Relaxed structures from a DFT study of N2 on S's site in free-standing monolayer 2H-WS2

They can include metastable forms and reference structures, such as a clean host or a free molecule. Learned potentials proposed many of the starting structures, and made any amorphous part.

A slab (N2S71W36, charge -1, net moment 1 μB), relaxed in r2SCAN+rVV10:
109
Lattice="19.0199 0 0 -9.5099 16.4717 0 0 0 19" pbc="T T F"
S 0 1.792 7.219
S 3.196 1.809 7.223
S 15.824 1.81 7.222
S -1.6 4.585 7.189
S 1.601 4.585 7.189
S 0 7.329 7.239
S 6.347 1.827 7.264
S 9.51 1.83 7.273
S 12.673 1.827 7.264
S 4.762 4.577 7.256
S 7.928 4.576 7.274
S 11.093 4.577 7.273
S 14.258 4.577 7.256
S -3.176 7.324 7.257
S 3.176 7.324 7.257
S 6.344 7.326 7.276
S 9.51 7.326 7.284
S 12.677 7.326 7.276
S -4.76 10.072 7.281
S -1.588 10.072 7.267
S 1.588 10.072 7.267
S 4.761 10.072 7.281
S 7.928 10.074 7.295
S 11.092 10.074 7.295
S -6.352 12.826 7.299
S -3.175 12.814 7.282
S 0 12.813 7.274
S 3.176 12.814 7.281
S 6.353 12.826 7.299
S 9.51 12.821 7.31
S -4.766 15.553 7.28
S -1.586 15.555 7.274
S 1.586 15.555 7.274
S 4.767 15.554 7.28
S -7.986 15.591 7.355
S 7.987 15.591 7.355
W -1.576 2.746 8.705
W 1.577 2.746 8.705
W 3.172 0.018 8.839
W 6.338 0.001 8.834
W 9.51 0 8.836
W 12.682 0.001 8.834
W 15.849 0.018 8.839
W 4.752 2.745 8.811
W 7.923 2.744 8.834
W 11.097 2.744 8.834
W 14.269 2.745 8.811
W -3.157 5.48 8.804
W 0 5.466 8.766
W 3.157 5.48 8.804
W 6.337 5.49 8.83
W 9.51 5.49 8.839
W 12.683 5.49 8.83
W -4.75 8.232 8.834
W -1.583 8.23 8.815
W 1.584 8.23 8.815
W 4.75 8.232 8.834
W 7.924 8.236 8.847
W 11.097 8.236 8.847
W -3.168 10.98 8.839
W 0 10.979 8.831
W 3.168 10.98 8.839
W -1.584 13.726 8.839
W 1.585 13.726 8.838
W -6.337 10.985 8.853
W 6.337 10.985 8.853
W 9.51 10.985 8.864
W -4.754 13.731 8.851
W 4.755 13.731 8.85
W 7.933 13.717 8.88
W 11.088 13.717 8.88
W 0 0.153 8.997
S -1.539 4.505 10.333
S 1.539 4.505 10.333
S 6.327 1.835 10.391
S 9.51 1.831 10.397
S 12.694 1.835 10.391
S 3.113 1.867 10.354
S 15.908 1.867 10.354
S 4.737 4.571 10.375
S 7.919 4.574 10.396
S 11.101 4.574 10.396
S 14.283 4.571 10.375
S -3.153 7.298 10.381
S 0 7.283 10.355
S 3.154 7.298 10.381
S 6.331 7.314 10.399
S 9.51 7.316 10.406
S 12.69 7.314 10.399
S -4.745 10.058 10.404
S -1.58 10.051 10.39
S 1.58 10.051 10.39
S 4.746 10.058 10.404
S 7.919 10.061 10.416
S 11.101 10.061 10.416
S -6.326 12.809 10.424
S -3.164 12.81 10.405
S 0 12.807 10.398
S 3.164 12.81 10.404
S 6.327 12.809 10.423
S 9.51 12.806 10.442
S -7.889 15.55 10.443
S 7.889 15.55 10.443
S -4.754 15.572 10.403
S -1.586 15.559 10.398
S 1.586 15.559 10.398
S 4.755 15.572 10.403
N 0 1.303 10.756
N 0 1.68 11.811

A slab (N2S71W36, charge -1, net moment 1 μB), relaxed in HSE06:
109
Lattice="18.9535 0 0 -9.4768 16.4142 0 0 0 19" pbc="T T F"
S -0.014 1.815 7.446
S 3.192 1.819 7.455
S 6.329 1.824 7.514
S 9.481 1.824 7.532
S 12.636 1.823 7.529
S 15.783 1.819 7.494
S -1.582 4.552 7.5
S 1.592 4.59 7.455
S 4.75 4.566 7.506
S 7.906 4.561 7.528
S 11.062 4.559 7.535
S 14.221 4.556 7.529
S -3.156 7.291 7.529
S -0.001 7.297 7.514
S 3.165 7.304 7.514
S 6.324 7.301 7.528
S 9.482 7.298 7.537
S 12.64 7.295 7.538
S -4.738 10.031 7.538
S -1.581 10.031 7.532
S 1.579 10.034 7.528
S 4.741 10.034 7.532
S 7.9 10.035 7.535
S 11.059 10.034 7.538
S -6.32 12.77 7.529
S -3.159 12.765 7.532
S -0.001 12.766 7.533
S 3.157 12.765 7.531
S 6.318 12.767 7.529
S 9.477 12.772 7.529
S -7.905 15.503 7.5
S -4.736 15.5 7.514
S -1.577 15.5 7.528
S 1.577 15.501 7.531
S 4.731 15.498 7.521
S 7.888 15.494 7.494
W 1.586 2.739 8.944
W 3.15 0.025 9.045
W 18.919 0.029 9.042
W 17.382 2.691 9.042
W 0.017 5.45 9.045
W 6.315 0.002 9.076
W 9.476 -0.001 9.089
W 12.636 -0.001 9.085
W 15.798 0.002 9.064
W 4.732 2.734 9.053
W 7.896 2.736 9.084
W 11.061 2.734 9.091
W 14.228 2.726 9.08
W -3.144 5.459 9.078
W 3.155 5.466 9.053
W 6.32 5.472 9.078
W 9.481 5.471 9.092
W 12.643 5.468 9.092
W -4.732 8.204 9.093
W -1.576 8.201 9.083
W 1.58 8.203 9.076
W 4.738 8.205 9.084
W 7.9 8.21 9.092
W 11.061 8.209 9.096
W -6.317 10.95 9.093
W -3.157 10.943 9.093
W 0 10.94 9.089
W 3.158 10.942 9.089
W 6.319 10.947 9.091
W 9.478 10.951 9.092
W -7.9 13.697 9.077
W -4.741 13.684 9.083
W -1.581 13.679 9.089
W 1.579 13.678 9.09
W 4.738 13.679 9.085
W 7.896 13.694 9.08
N -0.094 1.77 10.352
S 3.095 1.85 10.586
S 6.298 1.827 10.63
S 9.474 1.824 10.645
S 12.647 1.822 10.644
S 15.828 1.815 10.632
S -1.55 4.512 10.612
S 1.57 4.491 10.586
S 4.726 4.552 10.617
S 7.893 4.558 10.642
S 11.062 4.557 10.649
S 14.234 4.55 10.64
S -3.146 7.28 10.643
S 0.008 7.263 10.622
S 3.153 7.276 10.63
S 6.315 7.291 10.642
S -1.576 10.023 10.647
S 1.58 10.02 10.643
S 4.738 10.028 10.645
S 7.899 10.037 10.649
S -6.324 12.785 10.643
S -3.164 12.773 10.647
S -0.001 12.765 10.647
S 3.16 12.767 10.646
S 6.322 12.777 10.644
S 9.478 12.787 10.64
S -4.762 15.525 10.622
S -1.588 15.507 10.643
S 1.58 15.503 10.646
S 4.749 15.508 10.636
S 7.907 15.535 10.632
S -7.923 15.551 10.612
S 9.478 7.296 10.65
S 12.643 7.292 10.651
S -4.737 10.032 10.65
S 11.057 10.038 10.651
N -0.074 1.781 11.554

A slab (N2S71W36, charge -1, net moment 1 μB), relaxed in HSE06:
109
Lattice="18.9535 0 0 -9.4768 16.4142 0 0 0 19" pbc="T T F"
S -1.594 4.57 7.147
S 1.594 4.57 7.147
S 0 1.779 7.187
S 3.187 1.801 7.182
S 6.325 1.821 7.219
S 9.477 1.824 7.228
S 12.629 1.821 7.219
S 15.767 1.801 7.182
S 4.746 4.562 7.211
S 7.9 4.562 7.228
S 11.054 4.562 7.228
S 14.208 4.562 7.211
S -3.165 7.299 7.212
S 0 7.305 7.194
S 3.166 7.299 7.212
S 6.322 7.302 7.231
S 9.477 7.302 7.239
S 12.632 7.302 7.231
S -4.745 10.038 7.237
S -1.583 10.039 7.222
S 1.583 10.039 7.222
S 4.745 10.038 7.237
S -3.166 12.771 7.238
S 0 12.77 7.229
S 3.167 12.771 7.238
S -4.752 15.5 7.239
S -1.581 15.501 7.229
S 1.581 15.501 7.229
S 4.753 15.5 7.24
S 7.901 10.041 7.253
S 11.053 10.041 7.253
S -6.334 12.784 7.26
S 6.334 12.784 7.26
S 9.477 12.777 7.272
S -7.973 15.545 7.331
S 7.973 15.545 7.331
W -1.574 2.735 8.66
W 1.575 2.735 8.66
W 0 5.451 8.718
W 3.162 0.019 8.797
W 6.317 0.002 8.785
W 9.477 0.001 8.786
W 12.637 0.002 8.785
W 15.792 0.019 8.797
W 4.737 2.737 8.762
W 7.896 2.736 8.784
W 11.058 2.736 8.784
W 14.217 2.737 8.762
W -3.147 5.462 8.754
W 3.148 5.462 8.754
W 6.316 5.472 8.78
W 9.477 5.472 8.789
W 12.638 5.472 8.78
W -4.734 8.205 8.785
W -1.578 8.203 8.765
W 1.578 8.203 8.765
W 4.734 8.205 8.785
W 7.896 8.208 8.799
W 11.058 8.208 8.799
W -6.315 10.947 8.807
W -3.157 10.943 8.79
W 0 10.942 8.781
W 3.158 10.943 8.79
W 6.315 10.947 8.807
W 9.477 10.946 8.82
W -4.739 13.685 8.805
W -1.579 13.68 8.789
W 1.579 13.68 8.789
W 4.739 13.684 8.805
W 7.907 13.668 8.84
W 11.047 13.668 8.84
W 0 0.155 8.972
S 6.306 1.83 10.337
S 9.477 1.825 10.342
S 12.648 1.83 10.337
S 3.107 1.864 10.305
S 15.847 1.864 10.305
S -1.536 4.494 10.28
S 1.536 4.494 10.28
S 4.722 4.558 10.321
S 7.892 4.559 10.342
S 11.062 4.559 10.342
S 14.232 4.558 10.321
S -3.142 7.274 10.326
S 0 7.26 10.301
S 3.143 7.274 10.326
S 6.308 7.289 10.346
S 12.646 7.289 10.346
S -1.574 10.017 10.336
S 1.574 10.017 10.336
S 0 12.763 10.344
S -1.579 15.506 10.344
S 1.58 15.506 10.344
S 9.477 7.291 10.353
S -4.728 10.022 10.351
S 4.728 10.022 10.351
S 7.89 10.024 10.365
S 11.064 10.024 10.365
S -6.302 12.762 10.375
S -3.152 12.765 10.352
S 3.152 12.765 10.352
S 6.303 12.762 10.375
S 9.477 12.757 10.396
S -7.851 15.492 10.401
S -4.734 15.518 10.353
S 4.735 15.518 10.353
S 7.852 15.492 10.401
N 0 1.26 10.817
N 0 1.646 11.853

A slab (N2S71W36, charge -2), relaxed in r2SCAN+rVV10:
109
Lattice="19.0199 0 0 -9.5099 16.4717 0 0 0 19" pbc="T T F"
S 0 1.818 7.153
S 3.229 1.81 7.168
S 6.357 1.826 7.232
S 9.51 1.828 7.244
S 12.663 1.826 7.232
S 15.792 1.809 7.167
S -1.602 4.579 7.165
S 1.603 4.579 7.166
S 4.768 4.583 7.226
S 7.931 4.581 7.248
S 11.09 4.581 7.248
S 14.253 4.583 7.226
S -3.175 7.325 7.234
S 0.001 7.314 7.222
S 3.176 7.324 7.234
S -1.586 10.064 7.248
S 1.587 10.064 7.248
S -4.761 15.547 7.243
S -1.583 15.548 7.244
S 1.584 15.548 7.243
S 4.762 15.547 7.243
S 6.346 7.333 7.257
S 9.51 7.334 7.266
S 12.675 7.333 7.257
S -4.761 10.073 7.263
S 4.762 10.073 7.263
S 7.929 10.083 7.281
S 11.092 10.083 7.281
S -6.351 12.83 7.273
S -3.173 12.807 7.258
S 0.001 12.804 7.25
S 3.174 12.807 7.258
S 6.353 12.83 7.273
S 9.51 12.828 7.294
S -8.008 15.604 7.342
S 8.009 15.604 7.342
W 1.623 2.693 8.658
W 17.397 2.694 8.657
W 0 5.446 8.743
W 3.189 0.037 8.795
W 15.832 0.037 8.795
W 4.76 2.743 8.777
W 7.927 2.744 8.805
W 11.094 2.744 8.805
W 14.261 2.743 8.777
W -3.16 5.477 8.773
W 3.161 5.477 8.773
W 6.34 5.492 8.805
W 9.51 5.493 8.816
W 12.681 5.492 8.805
W -4.747 8.232 8.815
W -1.582 8.221 8.795
W 1.583 8.221 8.795
W 4.748 8.232 8.815
W 7.923 8.242 8.83
W 11.098 8.242 8.83
W -6.333 10.993 8.836
W -3.165 10.976 8.819
W 0.001 10.972 8.811
W 3.166 10.976 8.819
W 6.334 10.993 8.836
W 9.51 10.996 8.849
W -4.752 13.73 8.823
W -1.582 13.722 8.812
W 1.583 13.722 8.812
W 4.753 13.73 8.823
W -3.168 16.467 8.8
W 0.001 16.468 8.805
W 3.169 16.467 8.8
W 7.928 13.72 8.854
W 11.093 13.72 8.854
W 0 0.298 9.007
S 3.133 1.857 10.333
S 15.888 1.857 10.333
S -1.553 4.467 10.287
S 1.554 4.467 10.287
S 4.739 4.569 10.345
S 14.282 4.569 10.345
S 0.001 7.262 10.333
S 6.331 1.831 10.358
S 9.51 1.827 10.367
S 12.69 1.831 10.358
S 7.92 4.572 10.371
S 11.101 4.572 10.371
S -3.151 7.289 10.359
S 3.153 7.289 10.359
S 6.33 7.314 10.378
S 9.51 7.319 10.386
S 12.691 7.314 10.378
S -1.578 10.044 10.371
S 1.579 10.044 10.371
S -4.744 10.059 10.384
S 4.745 10.059 10.384
S 7.918 10.069 10.399
S 11.103 10.069 10.399
S -6.324 12.821 10.405
S -3.162 12.809 10.38
S 0.001 12.803 10.374
S 3.163 12.809 10.38
S 6.325 12.821 10.405
S 9.51 12.827 10.418
S -7.903 15.593 10.404
S -4.755 15.576 10.368
S -1.586 15.557 10.368
S 1.587 15.557 10.368
S 4.756 15.576 10.368
S 7.904 15.593 10.405
N 0 1.387 10.792
N 0 1.768 11.847

A slab (N2S71W36, charge -2), relaxed in r2SCAN+rVV10:
109
Lattice="19.0199 0 0 -9.5099 16.4717 0 0 0 19" pbc="T T F"
S -0.002 1.819 7.153
S 3.225 1.811 7.166
S 6.354 1.828 7.229
S 9.508 1.83 7.241
S 12.661 1.828 7.229
S 15.79 1.812 7.166
S -1.605 4.58 7.164
S 1.6 4.58 7.164
S 4.765 4.585 7.223
S 7.928 4.583 7.245
S 11.088 4.583 7.245
S 14.25 4.585 7.223
S -3.178 7.326 7.231
S -0.002 7.315 7.219
S 3.173 7.326 7.231
S -1.589 10.066 7.244
S 1.584 10.066 7.244
S -0.002 12.806 7.246
S -4.765 15.549 7.24
S -1.586 15.55 7.24
S 1.581 15.55 7.24
S 4.76 15.549 7.24
S 6.343 7.335 7.253
S 9.508 7.337 7.262
S 12.672 7.335 7.253
S -4.763 10.075 7.26
S 4.759 10.075 7.26
S 7.926 10.085 7.277
S 11.089 10.085 7.278
S -6.355 12.832 7.27
S -3.176 12.809 7.255
S 3.171 12.809 7.255
S 6.35 12.832 7.27
S 9.508 12.83 7.292
S -8.011 15.606 7.341
S 8.006 15.607 7.341
W 1.621 2.695 8.657
W 17.394 2.695 8.657
W -0.002 5.448 8.741
W 3.186 0.039 8.794
W 15.829 0.039 8.794
W 4.757 2.745 8.774
W 7.924 2.746 8.801
W 11.091 2.746 8.802
W 14.258 2.745 8.774
W -3.163 5.479 8.77
W 3.158 5.479 8.77
W 6.337 5.494 8.801
W 9.508 5.495 8.813
W 12.678 5.494 8.801
W -4.75 8.234 8.811
W -1.585 8.223 8.792
W 1.58 8.223 8.792
W 4.746 8.234 8.811
W 7.92 8.244 8.826
W 11.095 8.244 8.826
W -6.336 10.995 8.833
W -3.168 10.978 8.815
W -0.002 10.974 8.807
W 3.163 10.978 8.815
W 6.331 10.995 8.833
W 9.508 10.998 8.846
W -4.755 13.732 8.82
W -1.585 13.724 8.809
W 1.58 13.724 8.809
W 4.75 13.732 8.82
W -3.171 16.469 8.797
W -0.002 16.47 8.802
W 3.166 16.47 8.797
W 7.925 13.723 8.852
W 11.09 13.723 8.852
W -0.002 0.3 9.007
S 3.131 1.859 10.332
S 15.884 1.859 10.332
S -1.557 4.47 10.286
S 1.552 4.47 10.286
S 4.737 4.571 10.342
S 14.278 4.571 10.342
S -0.002 7.265 10.33
S 6.329 1.833 10.354
S 9.508 1.83 10.363
S 12.686 1.833 10.355
S 7.917 4.575 10.367
S 11.098 4.575 10.367
S -3.154 7.292 10.356
S 3.15 7.292 10.356
S 6.328 7.316 10.374
S 9.508 7.321 10.383
S 12.688 7.317 10.374
S -1.581 10.046 10.367
S 1.576 10.046 10.367
S -4.746 10.061 10.381
S 4.742 10.061 10.381
S 7.915 10.071 10.396
S 11.1 10.071 10.396
S -6.327 12.823 10.402
S -3.164 12.811 10.376
S -0.002 12.805 10.37
S 3.16 12.811 10.376
S 6.322 12.823 10.402
S 9.508 12.828 10.416
S -7.905 15.594 10.403
S -4.757 15.577 10.365
S -1.588 15.559 10.364
S 1.584 15.559 10.364
S 4.753 15.577 10.365
S 7.9 15.594 10.403
N -0.002 1.39 10.791
N -0.002 1.77 11.847

A slab (N2S71W36, charge -2), relaxed in HSE06:
109
Lattice="18.9535 0 0 -9.4768 16.4142 0 0 0 19" pbc="T T F"
S 0.001 1.802 7.135
S 3.223 1.801 7.138
S 15.732 1.801 7.138
S -1.596 4.559 7.138
S 1.597 4.559 7.138
S 6.337 1.818 7.2
S 9.477 1.82 7.211
S 12.618 1.818 7.2
S 4.753 4.566 7.195
S 7.904 4.564 7.215
S 11.051 4.564 7.215
S 14.201 4.566 7.195
S -3.164 7.296 7.202
S 0.001 7.284 7.191
S 3.166 7.297 7.202
S 6.324 7.306 7.224
S 9.477 7.308 7.233
S 12.63 7.306 7.224
S -4.745 10.036 7.231
S -1.581 10.026 7.215
S 1.582 10.026 7.215
S 4.746 10.036 7.231
S 7.902 10.046 7.249
S 11.053 10.046 7.249
S -6.333 12.785 7.244
S -3.163 12.76 7.225
S 0.001 12.757 7.217
S 3.164 12.76 7.225
S 6.334 12.785 7.244
S -4.743 15.49 7.211
S -1.577 15.491 7.21
S 1.578 15.491 7.21
S 4.744 15.49 7.211
S 9.477 12.782 7.265
S -7.988 15.557 7.323
S 7.989 15.557 7.323
W 1.624 2.677 8.625
W 17.331 2.677 8.626
W 4.748 2.733 8.741
W 14.207 2.733 8.741
W 0.001 5.425 8.71
W -3.151 5.457 8.736
W 3.152 5.457 8.736
W 3.184 0.036 8.761
W 15.77 0.036 8.761
W 7.901 2.733 8.768
W 11.054 2.733 8.767
W 6.32 5.472 8.768
W 9.477 5.473 8.779
W 12.635 5.472 8.768
W -4.732 8.202 8.777
W -1.577 8.19 8.758
W 1.578 8.19 8.759
W 4.733 8.202 8.777
W 7.896 8.211 8.793
W 11.058 8.211 8.793
W -3.154 10.935 8.781
W 0.001 10.931 8.773
W 3.155 10.935 8.781
W -6.312 10.953 8.8
W 6.313 10.953 8.8
W 9.477 10.955 8.814
W -4.735 13.681 8.787
W -1.576 13.672 8.774
W 1.577 13.672 8.774
W 4.737 13.681 8.787
W 7.903 13.671 8.823
W 11.051 13.671 8.823
W -3.154 16.408 8.763
W 0.001 16.408 8.767
W 3.155 16.408 8.763
W 0 0.285 8.983
S -1.552 4.451 10.247
S 1.553 4.451 10.247
S 3.13 1.849 10.296
S 6.312 1.822 10.316
S 9.477 1.819 10.325
S 12.642 1.822 10.316
S 15.825 1.849 10.296
S 4.725 4.552 10.304
S 7.893 4.555 10.329
S 11.061 4.555 10.329
S 14.23 4.552 10.304
S 0.001 7.236 10.292
S -3.142 7.262 10.317
S 3.143 7.262 10.317
S 6.309 7.287 10.336
S 9.477 7.292 10.345
S 12.646 7.287 10.336
S -4.727 10.021 10.342
S -1.573 10.007 10.328
S 1.574 10.007 10.328
S 4.728 10.022 10.342
S -3.15 12.762 10.337
S 0.001 12.756 10.331
S 3.151 12.762 10.337
S -4.734 15.519 10.327
S -1.579 15.5 10.325
S 1.58 15.5 10.325
S 4.735 15.519 10.327
S 7.89 10.031 10.358
S 11.065 10.031 10.358
S -6.301 12.774 10.364
S 6.302 12.774 10.364
S 9.477 12.777 10.381
S -7.864 15.536 10.371
S 7.865 15.536 10.371
N 0.001 1.348 10.82
N 0.001 1.72 11.865

A slab (N2S71W36), relaxed in r2SCAN+rVV10:
109
Lattice="19.0199 0 0 -9.5099 16.4717 0 0 0 19" pbc="T T F"
S 0.002 1.83 6.507
S 3.163 1.85 6.612
S 15.86 1.849 6.611
S -1.596 4.558 6.612
S 1.6 4.557 6.612
S -7.945 15.554 6.613
S 7.948 15.553 6.612
S 6.339 1.836 6.671
S 9.511 1.835 6.685
S 12.684 1.837 6.671
S 4.762 4.578 6.669
S 7.928 4.577 6.69
S 11.095 4.577 6.69
S 14.261 4.578 6.67
S -3.173 7.314 6.672
S 0.001 7.321 6.653
S 3.176 7.315 6.671
S 6.344 7.32 6.69
S 9.512 7.32 6.697
S 12.679 7.32 6.691
S -4.758 10.063 6.686
S -1.586 10.064 6.675
S 1.589 10.064 6.674
S 4.761 10.063 6.685
S 7.928 10.063 6.691
S 11.095 10.063 6.691
S -6.346 12.809 6.673
S -3.171 12.809 6.675
S 0.001 12.81 6.676
S 3.174 12.809 6.674
S 6.349 12.809 6.671
S 9.512 12.805 6.67
S -4.753 15.555 6.653
S -1.583 15.559 6.675
S 1.586 15.559 6.674
S 4.755 15.555 6.652
W 0.001 0.083 8.123
W -1.512 2.702 8.123
W 1.515 2.703 8.124
W 3.14 0.018 8.179
W 6.33 0.004 8.228
W 9.511 0.001 8.24
W 12.693 0.004 8.227
W 15.882 0.017 8.178
W 4.732 2.745 8.219
W 7.919 2.744 8.246
W 11.104 2.743 8.246
W 14.291 2.745 8.219
W -3.156 5.468 8.22
W 0.002 5.453 8.179
W 3.16 5.469 8.219
W 6.335 5.486 8.248
W 12.688 5.486 8.248
W -4.749 8.229 8.247
W -1.582 8.223 8.228
W 1.585 8.223 8.227
W 4.752 8.229 8.246
W -6.341 10.988 8.247
W -3.17 10.98 8.241
W 0.002 10.977 8.236
W 3.173 10.98 8.24
W 6.344 10.988 8.246
W 9.511 10.988 8.249
W -7.936 13.747 8.221
W -4.763 13.733 8.228
W -1.587 13.728 8.236
W 1.59 13.728 8.236
W 4.766 13.733 8.227
W 7.939 13.747 8.219
W 9.512 5.489 8.257
W 7.925 8.236 8.257
W 11.098 8.236 8.258
S 3.068 1.83 9.735
S 15.954 1.829 9.734
S -1.53 4.484 9.735
S 1.535 4.485 9.735
S -7.975 15.647 9.736
S 7.977 15.646 9.735
S 6.311 1.828 9.794
S 9.511 1.827 9.806
S 12.712 1.828 9.793
S 4.732 4.561 9.794
S 7.918 4.569 9.814
S 11.104 4.569 9.814
S 14.29 4.56 9.795
S -3.151 7.294 9.794
S 0.002 7.275 9.77
S 3.155 7.294 9.793
S 6.333 7.316 9.814
S 9.511 7.32 9.821
S 12.69 7.316 9.814
S -4.751 10.066 9.807
S -1.581 10.053 9.796
S 1.584 10.053 9.796
S 4.755 10.066 9.806
S 7.925 10.075 9.814
S 11.097 10.075 9.815
S -6.353 12.839 9.795
S -3.178 12.819 9.796
S 0.002 12.811 9.797
S 3.181 12.819 9.795
S 6.355 12.838 9.794
S 9.511 12.839 9.795
S -4.792 15.579 9.77
S -1.595 15.56 9.796
S 1.598 15.56 9.795
S 4.795 15.578 9.769
N 0.122 1.926 12.023
N -0.744 1.452 12.493

A slab (N2S71W36), relaxed in HSE06:
109
Lattice="18.9535 0 0 -9.4768 16.4142 0 0 0 19" pbc="T T F"
S 0 1.823 5.978
S 3.149 1.844 6.078
S 6.315 1.83 6.135
S 9.476 1.828 6.148
S 12.638 1.83 6.135
S 15.803 1.844 6.078
S -1.594 4.539 6.078
S 1.593 4.539 6.078
S 4.743 4.561 6.134
S 14.209 4.561 6.134
S -3.165 7.288 6.135
S 0 7.295 6.116
S 3.164 7.288 6.135
S -4.744 10.027 6.148
S -1.583 10.028 6.137
S 1.582 10.028 6.137
S 4.743 10.027 6.148
S -6.326 12.764 6.135
S -3.162 12.764 6.137
S -0.001 12.765 6.138
S 3.161 12.764 6.137
S 6.325 12.764 6.135
S 9.476 12.759 6.134
S -7.921 15.499 6.078
S -4.738 15.501 6.116
S -1.58 15.504 6.137
S 1.579 15.504 6.137
S 4.737 15.5 6.116
S 7.92 15.498 6.078
S 7.898 4.561 6.154
S 11.054 4.561 6.154
S 6.32 7.294 6.154
S 9.476 7.294 6.16
S 12.632 7.294 6.154
S 7.898 10.027 6.154
S 11.054 10.027 6.154
W 3.128 0.017 7.639
W 15.825 0.016 7.638
W -0.001 0.079 7.586
W -1.51 2.694 7.586
W 1.509 2.694 7.586
W 0 5.434 7.638
W 6.306 0.004 7.686
W 9.476 0 7.698
W 12.646 0.003 7.686
W 4.714 2.735 7.679
W 7.889 2.734 7.705
W 11.063 2.734 7.705
W 14.238 2.735 7.679
W -3.148 5.449 7.679
W 3.147 5.449 7.679
W 6.311 5.467 7.707
W 9.476 5.469 7.716
W 12.641 5.467 7.707
W -4.734 8.2 7.705
W -1.578 8.194 7.686
W 1.577 8.194 7.686
W 4.733 8.2 7.705
W 7.896 8.207 7.716
W 11.057 8.207 7.716
W -6.321 10.948 7.705
W -3.161 10.941 7.698
W -0.001 10.938 7.694
W 3.16 10.941 7.698
W 6.32 10.948 7.705
W 9.476 10.948 7.707
W -7.91 13.698 7.68
W -4.749 13.685 7.686
W -1.583 13.679 7.694
W 1.582 13.679 7.694
W 4.748 13.685 7.686
W 7.909 13.698 7.68
S 3.058 1.821 9.192
S 6.287 1.821 9.248
S 12.665 1.821 9.248
S 15.894 1.821 9.192
S -1.529 4.472 9.192
S 1.528 4.472 9.192
S 4.715 4.545 9.25
S 14.238 4.545 9.25
S -3.143 7.269 9.248
S 0 7.25 9.224
S 3.142 7.269 9.248
S -1.578 10.018 9.249
S 1.577 10.018 9.249
S -6.332 12.792 9.248
S -3.168 12.773 9.249
S 3.167 12.773 9.249
S 6.33 12.792 9.248
S 9.476 12.792 9.25
S -4.777 15.523 9.224
S -1.591 15.505 9.249
S 1.59 15.505 9.249
S 4.776 15.523 9.224
S -7.947 15.589 9.192
S 7.945 15.588 9.192
S 9.476 1.82 9.26
S 7.889 4.553 9.268
S 11.063 4.553 9.268
S 6.309 7.29 9.268
S 9.476 7.294 9.275
S 12.644 7.29 9.268
S -4.737 10.031 9.26
S 4.736 10.031 9.26
S 7.896 10.039 9.268
S 11.057 10.039 9.268
S 0 12.765 9.25
N 0.097 1.941 12.277
N -0.578 1.521 13.022

A slab (N2S71W36, charge +2), relaxed in HSE06:
109
Lattice="18.9535 0 0 -9.4768 16.4142 0 0 0 19" pbc="T T F"
S -0.011 1.83 7.637
S 3.168 1.845 7.608
S 6.323 1.83 7.634
S 9.481 1.827 7.639
S 1.591 4.548 7.635
S 4.745 4.565 7.64
S 7.903 4.562 7.641
S 11.06 4.561 7.648
S 0.005 7.286 7.645
S 3.167 7.289 7.642
S 6.324 7.295 7.642
S 9.479 7.294 7.643
S 12.636 7.291 7.648
S -4.739 10.025 7.64
S -1.577 10.025 7.638
S 1.585 10.025 7.638
S 4.744 10.027 7.64
S 7.901 10.026 7.642
S 11.057 10.024 7.641
S -6.32 12.759 7.634
S -3.159 12.762 7.63
S 0.004 12.764 7.633
S 3.167 12.764 7.638
S 6.327 12.763 7.642
S 9.475 12.758 7.64
S -7.911 15.484 7.608
S -4.744 15.506 7.629
S -1.576 15.504 7.63
S 1.586 15.503 7.637
S 4.749 15.503 7.645
S 7.913 15.499 7.635
S 12.644 1.829 7.653
S 15.81 1.839 7.675
S -1.585 4.539 7.675
S 14.216 4.559 7.652
S -3.159 7.286 7.653
W 3.129 0.017 9.172
W 6.319 0.002 9.187
W 9.479 0 9.194
W 1.601 2.721 9.165
W 4.738 2.739 9.195
W 7.899 2.737 9.198
W 11.055 2.737 9.206
W 14.215 2.746 9.219
W 0.01 5.461 9.212
W 3.162 5.466 9.205
W 6.324 5.471 9.201
W 9.479 5.473 9.204
W 12.637 5.47 9.213
W 15.786 5.466 9.219
W -4.74 8.207 9.206
W -1.573 8.206 9.203
W 1.588 8.201 9.2
W 4.744 8.205 9.202
W 7.901 8.205 9.203
W 11.056 8.205 9.205
W -6.318 10.94 9.198
W -3.158 10.941 9.195
W 0.003 10.941 9.194
W 3.164 10.94 9.197
W 6.323 10.939 9.202
W 9.48 10.938 9.201
W -4.74 13.677 9.187
W -1.58 13.679 9.189
W 1.583 13.677 9.194
W 4.748 13.674 9.2
W 7.904 13.678 9.205
W 11.053 13.677 9.195
W -9.453 16.402 9.166
W 3.164 16.409 9.203
W 6.332 16.411 9.212
W -1.576 2.734 9.251
N 0.001 1.819 10.489
S 3.148 1.822 10.745
S -3.159 12.77 10.749
S -7.901 15.512 10.746
S -4.758 15.513 10.734
S -1.583 15.501 10.749
S 6.318 1.819 10.751
S 9.474 1.82 10.759
S 12.627 1.819 10.764
S 15.757 1.783 10.783
S 1.586 4.531 10.757
S -1.563 4.613 10.783
S 4.747 4.558 10.761
S 7.9 4.557 10.762
S 11.052 4.558 10.767
S 14.207 4.564 10.788
S -3.159 7.305 10.765
S 0.012 7.298 10.763
S 3.166 7.293 10.762
S 6.322 7.294 10.762
S 9.477 7.295 10.765
S 12.635 7.299 10.768
S -4.737 10.035 10.759
S -1.576 10.034 10.756
S 1.583 10.03 10.755
S 4.741 10.029 10.76
S 7.901 10.028 10.762
S 11.059 10.03 10.762
S -6.314 12.769 10.751
S -0.001 12.767 10.75
S 3.161 12.764 10.755
S 6.324 12.762 10.762
S 9.482 12.76 10.761
S 1.579 15.497 10.756
S 4.742 15.491 10.763
S 7.925 15.51 10.757
N -0.632 2.188 11.392
